Relaxed surfaces of VPt3 (I4/mmm)

Miller indices refer to the conventional cell with roughly a = 3.9 Å, c = 7.8 Å. A slab's termination, or an adsorbate's site, needn't be the most stable one. Unless it was free, the lattice is the bulk crystal's, which may come from another functional.

A (112) slab (12 Pt and 4 V atoms), relaxed in RPBE:
16
Lattice="4.8567 0 0 0 5.5285 0 0 0 21.3813" pbc="T T F"
Pt 3.14 2.764 7.239
Pt 0.774 1.411 7.299
Pt 0.774 4.117 7.299
V 3.181 0 7.452
V 1.615 2.764 9.443
Pt 1.572 0 9.542
Pt 4.015 1.383 9.584
Pt 4.015 4.146 9.584
Pt 2.417 1.382 11.797
Pt 0.003 2.764 11.841
Pt 2.417 4.147 11.797
V 4.817 0 11.938
V 3.251 2.764 13.93
Pt 3.292 0 14.143
Pt 0.801 1.353 14.083
Pt 0.801 4.175 14.083

A (112) slab with C added as an adsorbate (1 C, 24 Pt and 8 V atoms, net moment 1.4 μB), relaxed in RPBE with the first 16 atoms held:
33
Lattice="4.8567 5.5285 0 -4.8567 5.5285 0 0 0 21.3813" pbc="T T F"
Pt 0.774 1.411 6.049
Pt -1.716 2.764 5.989
Pt 0.774 4.117 6.049
Pt 0.774 6.939 6.049
Pt -1.716 8.293 5.989
Pt 0.774 9.646 6.049
V -1.676 5.528 6.202
V 3.181 5.528 6.202
V 1.615 2.764 8.193
V 1.615 8.293 8.193
Pt -0.841 1.383 8.334
Pt -0.841 4.146 8.334
Pt -3.284 5.528 8.292
Pt 1.572 5.528 8.292
Pt -0.841 6.911 8.334
Pt -0.841 9.674 8.334
Pt -2.447 4.141 10.532
Pt -2.446 6.931 10.54
Pt -0.012 2.787 10.609
Pt 2.402 4.145 10.552
V 4.829 5.528 10.635
Pt 2.428 6.889 10.575
Pt 0.006 8.296 10.583
V -0.052 5.536 10.666
V -1.643 2.746 12.687
V -1.542 8.166 12.739
Pt 0.806 1.303 12.784
Pt 0.757 6.9 12.835
Pt 0.855 9.668 12.822
Pt 0.715 4.11 12.898
Pt -1.59 5.525 12.879
Pt 3.321 5.591 12.992
C 2.461 4.021 13.753

A (112) slab with C added as an adsorbate (1 C, 24 Pt and 8 V atoms, net moment 0.7 μB), relaxed in RPBE with the first 16 atoms held:
33
Lattice="4.8567 5.5285 0 -4.8567 5.5285 0 0 0 21.3813" pbc="T T F"
Pt 0.774 1.411 6.049
Pt -1.716 2.764 5.989
Pt 0.774 4.117 6.049
Pt 0.774 6.939 6.049
Pt -1.716 8.293 5.989
Pt 0.774 9.646 6.049
V -1.676 5.528 6.202
V 3.181 5.528 6.202
V 1.615 2.764 8.193
V 1.615 8.293 8.193
Pt -0.841 1.383 8.334
Pt -0.841 4.146 8.334
Pt -3.284 5.528 8.292
Pt 1.572 5.528 8.292
Pt -0.841 6.911 8.334
Pt -0.841 9.674 8.334
V -0.04 5.528 10.517
Pt -0.018 2.774 10.618
Pt 2.386 4.141 10.551
Pt -2.433 4.154 10.581
Pt -2.433 6.903 10.581
Pt 2.385 6.916 10.551
Pt -0.018 8.283 10.618
V 4.811 5.528 10.67
V -1.637 2.695 12.69
V -1.638 8.362 12.689
Pt 0.782 1.358 12.855
Pt 0.848 4.085 12.905
Pt 3.312 5.529 12.882
Pt 0.848 6.972 12.905
Pt 0.781 9.699 12.855
Pt -1.669 5.528 13.029
C 0.041 5.528 13.914

A (112) slab with C added as an adsorbate (1 C, 24 Pt and 8 V atoms, net moment 1.7 μB), relaxed in RPBE with the first 16 atoms held:
33
Lattice="4.8567 5.5285 0 -4.8567 5.5285 0 0 0 21.3813" pbc="T T F"
Pt 0.774 1.411 6.049
Pt -1.716 2.764 5.989
Pt 0.774 4.117 6.049
Pt 0.774 6.939 6.049
Pt -1.716 8.293 5.989
Pt 0.774 9.646 6.049
V -1.676 5.528 6.202
V 3.181 5.528 6.202
V 1.615 2.764 8.193
V 1.615 8.293 8.193
Pt -0.841 1.383 8.334
Pt -0.841 4.146 8.334
Pt -3.284 5.528 8.292
Pt 1.572 5.528 8.292
Pt -0.841 6.911 8.334
Pt -0.841 9.674 8.334
Pt 2.394 6.908 10.507
Pt -0.017 2.775 10.617
Pt -2.44 4.138 10.569
Pt 2.393 4.149 10.564
V -0.024 5.551 10.604
Pt -2.433 6.894 10.577
Pt -0.014 8.3 10.594
V 4.806 5.539 10.665
V -1.592 8.295 12.685
Pt 0.751 1.352 12.834
V -1.626 2.672 12.767
Pt 0.834 6.937 12.813
Pt 0.736 9.706 12.831
Pt 0.925 4.162 12.924
Pt 3.274 5.559 12.891
Pt -1.685 5.648 13.002
C -0.812 4.104 13.778

A (112) slab with O added as an adsorbate (1 O, 24 Pt and 8 V atoms, net moment 0.9 μB), relaxed in RPBE with the first 16 atoms held:
33
Lattice="4.8567 5.5285 0 -4.8567 5.5285 0 0 0 21.3813" pbc="T T F"
Pt 0.774 1.411 6.049
Pt -1.716 2.764 5.989
Pt 0.774 4.117 6.049
Pt 0.774 6.939 6.049
Pt -1.716 8.293 5.989
Pt 0.774 9.646 6.049
V -1.676 5.528 6.202
V 3.181 5.528 6.202
V 1.615 2.764 8.193
V 1.615 8.293 8.193
Pt -0.841 1.383 8.334
Pt -0.841 4.146 8.334
Pt -3.284 5.528 8.292
Pt 1.572 5.528 8.292
Pt -0.841 6.911 8.334
Pt -0.841 9.674 8.334
Pt -2.427 4.14 10.537
Pt 2.419 4.153 10.542
Pt -2.437 6.907 10.541
Pt 2.43 6.92 10.537
Pt 0.013 2.765 10.569
Pt 0.021 8.294 10.574
V -0.037 5.521 10.679
V 4.82 5.537 10.679
V -1.598 8.294 12.667
Pt 0.809 1.357 12.823
Pt 0.809 4.173 12.823
Pt 0.822 6.871 12.794
Pt 0.822 9.716 12.794
Pt 3.311 5.493 12.863
Pt -1.545 5.566 12.864
V -1.556 2.767 13.109
O -1.781 2.764 14.686

A (112) slab (24 Pt and 8 V atoms), relaxed in RPBE with the first 16 atoms held:
32
Lattice="4.8567 5.5285 0 -4.8567 5.5285 0 0 0 21.3813" pbc="T T F"
Pt 0.774 1.411 6.049
Pt -1.716 2.764 5.989
Pt 0.774 4.117 6.049
Pt 0.774 6.939 6.049
Pt -1.716 8.293 5.989
Pt 0.774 9.646 6.049
V -1.676 5.528 6.202
V 3.181 5.528 6.202
V 1.615 2.764 8.193
V 1.615 8.293 8.193
Pt -0.841 1.383 8.334
Pt -0.841 4.146 8.334
Pt -3.284 5.528 8.292
Pt 1.572 5.528 8.292
Pt -0.841 6.911 8.334
Pt -0.841 9.674 8.334
Pt -2.44 4.146 10.545
Pt 2.418 4.147 10.547
Pt -2.438 6.91 10.547
Pt 2.417 6.91 10.545
Pt 0.004 2.764 10.59
Pt 0.002 8.293 10.598
V -0.033 5.528 10.687
V 4.824 5.529 10.687
V -1.601 2.764 12.679
V -1.604 8.293 12.678
Pt 0.807 1.353 12.833
Pt 0.807 4.175 12.833
Pt 0.809 6.879 12.833
Pt 0.809 9.706 12.833
Pt -1.559 5.531 12.891
Pt 3.297 5.526 12.891
